Relaxed structures from a DFT study of the reaction CHC* → CH* + C* on Mo(110) precovered with 6.2 O per nm²

They can include metastable forms and reference structures, such as a clean host or a free molecule. Learned potentials proposed many of the starting structures, and made any amorphous part.

A slab (Mo64O7), relaxed in rev-vdW-DF2 with the first 32 atoms held:
71
Lattice="10.9074 0 0 -3.6358 10.2836 0 0 0 22.5" pbc="T T F"
Mo 0 0 6
Mo 2.727 0 6
Mo 5.454 0 6
Mo 8.181 0 6
Mo -0.909 2.571 6
Mo 1.818 2.571 6
Mo 4.545 2.571 6
Mo 7.272 2.571 6
Mo -1.818 5.142 6
Mo 0.909 5.142 6
Mo 3.636 5.142 6
Mo 6.363 5.142 6
Mo -2.727 7.713 6
Mo 0 7.713 6
Mo 2.727 7.713 6
Mo 5.454 7.713 6
Mo 0.909 1.285 8.226
Mo 3.636 1.285 8.226
Mo 6.363 1.285 8.226
Mo 9.089 1.285 8.226
Mo 0 3.856 8.226
Mo 2.727 3.856 8.226
Mo 5.454 3.856 8.226
Mo 8.181 3.856 8.226
Mo -0.909 6.427 8.226
Mo 1.818 6.427 8.226
Mo 4.545 6.427 8.226
Mo 7.272 6.427 8.226
Mo -1.818 8.998 8.226
Mo 0.909 8.998 8.226
Mo 3.636 8.998 8.226
Mo 6.363 8.998 8.226
Mo 10.868 0.025 10.443
Mo -1.813 5.152 10.429
Mo 3.614 5.152 10.424
Mo 1.813 10.282 10.422
Mo 2.715 0.012 10.476
Mo 8.142 0 10.452
Mo 1.796 2.584 10.492
Mo 4.533 2.575 10.473
Mo 7.275 2.569 10.484
Mo 9.982 2.573 10.497
Mo 0.904 5.14 10.459
Mo 6.357 5.128 10.45
Mo 0.002 7.712 10.501
Mo 2.721 7.698 10.494
Mo 5.448 7.707 10.496
Mo 8.177 7.712 10.493
Mo 3.666 1.239 12.606
Mo -0.129 3.932 12.65
Mo 5.364 3.934 12.593
Mo -1.983 9.066 12.638
Mo 9.12 1.22 12.706
Mo 0.923 1.267 12.731
Mo 6.326 1.306 12.682
Mo 2.739 3.866 12.678
Mo 8.106 3.963 12.679
Mo -0.828 6.413 12.722
Mo 1.892 6.393 12.707
Mo 4.617 6.409 12.706
Mo 7.373 6.426 12.696
Mo 0.842 9.062 12.673
Mo 3.482 9.098 12.656
Mo 6.253 9.078 12.66
O 2.331 2.237 13.824
O -0.531 2.299 13.84
O 6.793 2.944 13.81
O 3.26 7.432 13.826
O -2.2 7.454 13.848
O 0.517 7.46 13.841
O 5.981 7.468 13.818
